Relaxed structures from a DFT study of these cases:
- an inhibitor layer of 1-hexyne (bound by BuCCH + H* → C6H11*) on amorphous Al2O3 with 7.2 OH per nm²
- a full inhibitor layer of 1-hexyne (bound by BuCCH + H* → C6H11*) on amorphous Al2O3 with 7.2 OH per nm²

They can include metastable forms and reference structures, such as a clean host or a free molecule. Learned potentials proposed many of the starting structures, and made any amorphous part.

A slab (Al36C18H44O61), relaxed in r2SCAN+rVV10 with the first 52 atoms held:
159
Lattice="10.3634 0 0 -0.0736 10.699 0 0 0 32.5" pbc="T T F"
H 0.559 4.656 6
H 9.607 0.713 6.199
H 5.632 10.403 6.731
O 0.467 5.129 6.829
O 9.748 10.666 6.761
H 9.216 6.821 7.071
O 5.081 10.394 7.52
H 5.85 3.325 7.611
H 1.074 0.032 7.696
O 8.667 6.339 7.703
O 9.895 2.857 7.856
O 7.309 9.059 7.923
O 7.394 1.112 8.008
O 5.21 2.731 8.013
O 2.407 3.369 8.13
Al 9.449 4.684 8.081
Al 1.776 5.05 8.104
O 2.843 6.349 8.106
Al 8.641 10.293 8.097
O 1.708 0.529 8.281
Al 1.059 2.227 8.485
Al 5.694 1.061 8.626
O 7.882 4.029 8.639
O 9.609 8.793 8.656
Al 8.473 2.212 8.85
Al 5.698 9.097 8.78
Al 8.071 7.672 8.858
O 3.776 9.044 9.201
Al 3.864 3.176 9.336
O 0.419 4.942 9.326
O 9.387 0.712 9.424
Al 3.141 7.388 9.432
O 4.031 1.361 9.509
O 6.329 7.542 9.528
Al 2.936 10.63 9.5
O 5.972 10.427 9.972
Al 6.879 4.149 10.114
O 0.801 2.328 10.245
O 5.134 4.168 10.174
Al 10.305 8.272 10.16
O 1.593 7.613 10.329
O 9.011 7.104 10.36
O 7.605 2.534 10.503
O 2.728 4.054 10.619
Al 0.226 0.58 10.739
O 4.096 6.629 10.674
Al 0.954 4.024 10.781
O 1.936 10.629 10.955
O 7.274 5.504 11.122
Al 5.875 6.843 11.183
O 9.971 9.604 11.252
Al 4.009 4.947 11.604
Al 5.885 10.12 11.641
Al 8.89 5.931 11.698
O 10.055 4.543 11.951
Al 8.011 1.813 12.088
Al 1.994 7.269 12.089
O 9.742 1.328 12.216
O 6.376 8.452 12.195
O 4.386 10.533 12.5
O 6.893 0.541 12.581
O 2.475 5.647 12.569
O 5.241 5.964 12.611
O 0.274 7.434 12.669
Al 2.548 10.391 12.693
O 4.51 3.563 12.766
Al 10.095 9.13 12.898
O 2.734 8.538 13.074
O 7.621 3.111 13.183
O 2.301 1.424 13.321
O 8.614 5.933 13.501
O 0.873 10.23 13.543
Al 0.395 1.211 13.717
Al 3.487 2.583 13.823
Al 6.004 3.328 13.779
Al 9.687 4.375 13.806
Al 7.074 8.52 13.872
Al 5.336 0.226 14.044
O 8.825 8.629 13.976
Al 2.269 5.356 14.323
Al 5.131 6.143 14.311
O 0.296 2.917 14.367
O 5.061 1.904 14.497
O 0.55 5.524 14.518
Al 9.982 7.056 14.465
H 1.267 3.259 14.677
O 2.603 3.725 14.782
O 3.501 6.568 14.847
O 6.492 7.15 14.789
O 6.616 9.998 14.804
O 6.042 4.715 14.903
O 3.874 9.974 14.922
O 9.401 0.921 14.952
Al 2.847 8.326 14.958
Al 7.636 5.626 15.075
O 1.01 8.043 15.216
O 8.654 4.151 15.331
Al 8.018 10.689 15.684
Al 9.177 2.539 15.845
O 8.847 6.744 15.921
H 3.936 10.204 15.877
H 0.795 8.419 16.099
H 8.495 7.572 16.293
O 7.612 1.605 16.369
O 3.034 8.39 16.746
H 0.423 10.617 16.759
O 8.393 9.45 16.858
H 6.936 1.861 16.998
H 5.804 8.021 17.013
H 0.077 5.177 17.08
O 10.146 2.514 17.265
H 4.152 6.155 17.295
H 5.184 3.825 17.474
H 6.683 5.833 17.493
C 0.268 9.882 17.537
C 3.961 8.894 17.551
H 3.14 0.109 17.743
C 9.447 9.278 17.702
C 0.703 4.644 17.784
C 0.621 3.317 17.946
C 5.122 7.988 17.874
C 3.91 10.174 17.987
C 4.749 6.529 18.131
H 1.072 9.703 18.235
C 5.981 5.651 18.323
H 2.018 1.794 18.405
C 5.661 4.164 18.397
H 1.417 5.207 18.37
H 8.618 7.453 18.39
H 6.57 3.578 18.567
H 5.683 8.399 18.718
H 4.66 10.559 18.664
C 9.145 8.316 18.813
C 1.444 2.558 18.943
H 0.735 7.433 18.909
H 4.107 6.455 19.017
H 4.975 3.954 19.221
H 6.527 5.964 19.221
H 2.161 3.233 19.418
H 10.184 1.267 19.495
H 8.416 8.797 19.481
C -0.015 7.825 19.605
C 0.586 1.864 20.002
H 9.525 5.899 20.068
H 0.458 8.661 20.131
H 1.908 0.204 20.324
H 0.059 2.625 20.59
C 9.976 6.739 20.607
H 1.571 5.825 20.726
C 1.395 0.964 20.926
H 9.213 7.123 21.295
H 2.185 1.549 21.411
C 0.817 6.245 21.397
H 10.021 10.407 21.52
C 0.531 0.291 21.984
H 1.285 7.062 21.952
H 0.539 5.469 22.112
H 0.06 1.032 22.634
H 1.04 10.315 22.615
